Relaxed structures: Pm-3n Nb3Pt(110) on Fm-3m Cu(110)

1 cell of Nb3Pt(110) on 4 of Cu(110), with [001] along [1-10]; the film is strained by −2.2% and −2.2% in the plane and +2.6% along its normal. The learned potential PET-MAD placed the film on the substrate, for up to three pairs of terminations. DFT then relaxed up to 6 Å on each side of the interface, with the rest of the substrate held and the rest of the film rigid, and the same atoms of each slab alone.

The interface (40 Cu, 24 Nb and 8 Pt atoms), relaxed in r2SCAN+rVV10:
72
Lattice="5.0479 0 0 0 7.1388 0 0 0 40.32" pbc="T T F"
Cu 1.266 1.783 7.04
Cu 3.789 1.783 7.04
Cu 1.266 5.352 7.04
Cu 3.789 5.352 7.04
Cu 0.004 3.568 8.176
Cu 2.528 3.568 8.176
Cu 0.004 7.137 8.176
Cu 2.528 7.137 8.176
Cu 1.267 1.785 9.473
Cu 3.791 1.785 9.473
Cu 1.267 5.354 9.473
Cu 3.791 5.354 9.473
Cu 0.001 0 10.708
Cu 2.525 0 10.708
Cu 0.001 3.569 10.708
Cu 2.525 3.569 10.708
Cu 1.262 1.785 11.946
Cu 3.786 1.785 11.946
Cu 1.262 5.354 11.946
Cu 3.786 5.354 11.946
Cu 2.524 3.571 13.189
Cu 5.047 3.574 13.23
Cu 0 7.137 13.189
Cu 2.523 7.135 13.23
Cu 1.262 1.786 14.479
Cu 3.786 1.784 14.479
Cu 1.261 5.353 14.495
Cu 3.785 5.356 14.495
Cu 0.003 0.012 15.671
Cu 2.527 3.558 15.671
Cu 2.522 0.012 15.791
Cu 5.045 3.557 15.793
Cu 1.259 1.798 17.008
Cu 3.782 1.771 17.008
Cu 1.278 5.351 16.972
Cu 3.802 5.36 16.972
Cu 2.552 3.607 18.1
Cu 0.028 7.103 18.102
Cu 0.026 4.086 18.715
Cu 2.55 6.634 18.711
Nb 1.298 1.791 19.697
Nb 3.822 1.787 19.697
Nb 2.561 4.515 20.47
Nb 0.036 6.203 20.475
Pt 0.035 3.583 21.417
Pt 2.559 7.135 21.416
Nb 0.035 0.867 22.349
Nb 2.558 2.712 22.346
Nb 1.298 5.358 23.282
Nb 3.821 5.36 23.281
Nb 2.559 0.905 24.178
Nb 0.035 2.675 24.179
Pt 0.035 0.004 25.137
Pt 2.56 3.574 25.133
Nb 0.036 4.465 26.086
Nb 2.559 6.252 26.079
Nb 1.298 1.792 27.008
Nb 3.82 1.787 27.006
Nb 2.562 4.46 27.932
Nb 0.034 6.258 27.939
Pt 2.56 0.01 28.855
Pt 0.037 3.57 28.861
Nb 0.032 0.939 29.83
Nb 2.556 2.637 29.82
Nb 1.302 5.365 30.69
Nb 3.825 5.356 30.692
Nb 2.556 0.885 31.687
Nb 0.029 2.691 31.694
Pt 2.555 3.612 32.495
Pt 0.035 7.097 32.507
Nb 0.042 4.495 33.378
Nb 2.57 6.21 33.374

The strained slab of Pm-3n Nb3Pt(110) alone (24 Nb and 8 Pt atoms), relaxed in r2SCAN+rVV10:
32
Lattice="5.0479 0 0 0 7.1388 0 0 0 26.88" pbc="T T F"
Nb 1.3 1.795 6.656
Nb 3.825 1.792 6.657
Nb 2.563 4.46 7.366
Nb 0.038 6.266 7.366
Pt 0.038 3.655 8.155
Pt 2.561 7.069 8.154
Nb 0.037 0.869 9.221
Nb 2.562 2.714 9.22
Nb 1.3 5.361 10.124
Nb 3.824 5.363 10.124
Nb 2.562 0.887 11.02
Nb 0.039 2.699 11.021
Pt 0.038 0.007 11.992
Pt 2.563 3.577 11.988
Nb 0.04 4.468 12.941
Nb 2.563 6.255 12.934
Nb 1.302 1.795 13.862
Nb 3.824 1.79 13.861
Nb 2.566 4.463 14.787
Nb 0.037 6.261 14.794
Pt 2.563 0.013 15.71
Pt 0.04 3.572 15.715
Nb 0.035 0.942 16.685
Nb 2.56 2.64 16.674
Nb 1.306 5.368 17.545
Nb 3.829 5.359 17.547
Nb 2.559 0.888 18.542
Nb 0.032 2.694 18.548
Pt 2.559 3.615 19.35
Pt 0.039 7.1 19.362
Nb 0.045 4.498 20.233
Nb 2.573 6.213 20.228

The interface (40 Cu, 24 Nb and 8 Pt atoms), relaxed in r2SCAN+rVV10:
72
Lattice="5.0479 0 0 0 7.1388 0 0 0 40.32" pbc="T T F"
Cu 1.266 1.783 7.105
Cu 3.789 1.783 7.105
Cu 1.266 5.352 7.105
Cu 3.789 5.352 7.105
Cu 0.004 3.568 8.241
Cu 2.528 3.568 8.241
Cu 0.004 7.137 8.241
Cu 2.528 7.137 8.241
Cu 1.267 1.785 9.538
Cu 3.791 1.785 9.538
Cu 1.267 5.354 9.538
Cu 3.791 5.354 9.538
Cu 0.001 0 10.773
Cu 2.525 0 10.773
Cu 0.001 3.569 10.773
Cu 2.525 3.569 10.773
Cu 1.262 1.785 12.011
Cu 3.786 1.785 12.011
Cu 1.262 5.354 12.011
Cu 3.786 5.354 12.011
Cu 2.523 0 13.268
Cu 5.047 0 13.268
Cu 2.523 3.569 13.282
Cu 5.047 3.569 13.282
Cu 1.26 1.795 14.566
Cu 3.785 1.797 14.55
Cu 1.261 5.342 14.55
Cu 3.784 5.343 14.566
Cu 2.522 0 15.759
Cu 5.046 0 15.759
Cu 2.523 3.569 15.818
Cu 5.047 3.57 15.818
Cu 1.26 1.838 17.113
Cu 3.785 1.833 17.056
Cu 1.262 5.305 17.056
Cu 3.784 5.3 17.113
Cu 2.526 0.001 18.167
Cu 0.002 7.137 18.167
Cu 2.522 3.566 18.457
Cu 5.045 3.573 18.457
Pt 3.79 1.681 19.679
Pt 1.266 5.458 19.679
Nb 1.266 1.057 20.354
Nb 3.789 6.082 20.355
Nb 0.005 3.57 21.325
Nb 2.529 3.57 21.325
Nb 3.791 0.815 22.281
Nb 1.267 6.324 22.28
Pt 1.267 1.806 23.187
Pt 3.791 5.332 23.189
Nb 3.791 2.668 24.091
Nb 1.266 4.471 24.088
Nb 0.005 0.003 25.049
Nb 2.528 7.137 25.048
Nb 1.269 2.671 25.973
Nb 3.789 4.468 25.98
Pt 3.79 1.784 26.921
Pt 1.267 5.354 26.917
Nb 1.267 0.894 27.863
Nb 3.791 6.245 27.87
Nb 0.009 3.567 28.776
Nb 2.532 3.568 28.777
Nb 3.787 0.906 29.749
Nb 1.265 6.231 29.746
Pt 1.267 1.832 30.562
Pt 3.793 5.304 30.562
Nb 3.791 2.676 31.693
Nb 1.267 4.456 31.691
Nb 0.007 0.003 32.395
Nb 2.527 7.135 32.391
Nb 1.264 2.566 33.308
Nb 3.79 4.57 33.306

The strained slab of Pm-3n Nb3Pt(110) alone (24 Nb and 8 Pt atoms), relaxed in r2SCAN+rVV10:
32
Lattice="5.0479 0 0 0 7.1388 0 0 0 26.88" pbc="T T F"
Pt 3.78 1.668 6.669
Pt 1.255 5.468 6.668
Nb 1.257 1.016 7.209
Nb 3.781 6.118 7.211
Nb 0.013 3.566 8.305
Nb 2.537 3.569 8.305
Nb 3.795 0.783 9.161
Nb 1.271 6.353 9.16
Pt 1.273 1.8 10.108
Pt 3.797 5.335 10.11
Nb 3.797 2.645 11.015
Nb 1.272 4.49 11.013
Nb 0.012 0.001 11.964
Nb 2.535 7.135 11.963
Nb 1.276 2.669 12.888
Nb 3.796 4.467 12.895
Pt 3.797 1.782 13.836
Pt 1.274 5.353 13.832
Nb 1.274 0.892 14.778
Nb 3.798 6.243 14.785
Nb 0.016 3.565 15.691
Nb 2.539 3.567 15.692
Nb 3.794 0.904 16.664
Nb 1.272 6.229 16.661
Pt 1.274 1.83 17.477
Pt 3.8 5.302 17.477
Nb 3.797 2.674 18.608
Nb 1.274 4.454 18.606
Nb 0.014 0.001 19.31
Nb 2.534 7.133 19.306
Nb 1.271 2.564 20.223
Nb 3.797 4.568 20.221

The interface (40 Cu, 24 Nb and 8 Pt atoms), relaxed in r2SCAN+rVV10:
72
Lattice="5.0479 0 0 0 7.1388 0 0 0 40.32" pbc="T T F"
Cu 1.266 1.783 7.02
Cu 3.789 1.783 7.02
Cu 1.266 5.352 7.02
Cu 3.789 5.352 7.02
Cu 0.004 3.568 8.155
Cu 2.528 3.568 8.155
Cu 0.004 7.137 8.155
Cu 2.528 7.137 8.155
Cu 1.267 1.785 9.452
Cu 3.791 1.785 9.452
Cu 1.267 5.354 9.452
Cu 3.791 5.354 9.452
Cu 0.001 0 10.687
Cu 2.525 0 10.687
Cu 0.001 3.569 10.687
Cu 2.525 3.569 10.687
Cu 1.262 1.785 11.925
Cu 3.786 1.785 11.925
Cu 1.262 5.354 11.925
Cu 3.786 5.354 11.925
Cu 2.523 0.004 13.203
Cu 5.046 0.004 13.203
Cu 2.526 3.57 13.185
Cu 5.043 3.57 13.184
Cu 1.259 1.766 14.442
Cu 3.783 1.789 14.492
Cu 1.26 5.387 14.464
Cu 3.783 5.371 14.469
Cu 0.007 3.579 15.642
Cu 2.512 3.577 15.644
Cu 2.549 0.022 15.753
Cu 5.013 0.021 15.752
Cu 1.255 1.684 16.897
Cu 3.778 5.376 16.986
Cu 1.254 5.464 16.983
Cu 3.779 0.808 17.925
Cu 0.051 3.475 17.997
Cu 2.448 3.479 18
Cu 2.517 5.685 19.131
Cu 5.038 5.683 19.131
Nb 1.253 1.135 19.441
Nb 3.776 2.757 19.944
Pt 1.253 3.754 20.634
Pt 3.778 0.231 20.651
Nb 3.777 4.752 21.546
Nb 1.253 6.509 21.461
Nb 2.513 2.008 22.479
Nb 5.043 2.008 22.479
Nb 1.253 4.736 23.353
Nb 3.777 6.464 23.393
Pt 1.254 0.238 24.321
Pt 3.778 3.8 24.303
Nb 1.253 2.923 25.245
Nb 3.778 1.135 25.253
Nb 2.514 5.597 26.173
Nb 5.04 5.601 26.174
Nb 1.256 1.131 27.098
Nb 3.776 2.929 27.105
Pt 3.777 0.244 28.047
Pt 1.254 3.814 28.043
Nb 3.775 4.703 29.002
Nb 1.248 6.494 28.999
Nb 2.519 2.024 29.888
Nb 5.044 2.031 29.893
Nb 1.254 4.666 30.832
Nb 3.773 6.527 30.835
Pt 1.249 0.325 31.802
Pt 3.775 3.728 31.804
Nb 3.777 1.158 32.687
Nb 1.261 2.889 32.677
Nb 2.516 5.601 33.393
Nb 5.04 5.591 33.386

The strained slab of Pm-3n Nb3Pt(110) alone (24 Nb and 8 Pt atoms), relaxed in r2SCAN+rVV10:
32
Lattice="5.0479 0 0 0 7.1388 0 0 0 26.88" pbc="T T F"
Nb 1.254 1.18 6.647
Nb 3.777 2.928 6.648
Pt 3.777 0.349 7.524
Pt 1.253 3.759 7.52
Nb 3.778 4.773 8.321
Nb 1.254 6.474 8.315
Nb 2.518 2.056 9.32
Nb 5.041 2.055 9.32
Nb 1.254 4.768 10.223
Nb 3.778 6.48 10.228
Pt 1.255 0.28 11.133
Pt 3.78 3.83 11.138
Nb 3.778 1.161 12.094
Nb 1.254 2.948 12.086
Nb 2.515 5.622 13.014
Nb 5.04 5.627 13.015
Nb 1.256 1.156 13.939
Nb 3.776 2.954 13.946
Pt 3.777 0.269 14.888
Pt 1.254 3.84 14.884
Nb 3.775 4.729 15.843
Nb 1.249 6.519 15.84
Nb 2.52 2.049 16.729
Nb 5.044 2.057 16.734
Nb 1.254 4.691 17.673
Nb 3.774 6.552 17.676
Pt 1.249 0.35 18.643
Pt 3.775 3.753 18.645
Nb 3.777 1.183 19.528
Nb 1.262 2.914 19.518
Nb 2.516 5.626 20.234
Nb 5.04 5.616 20.227
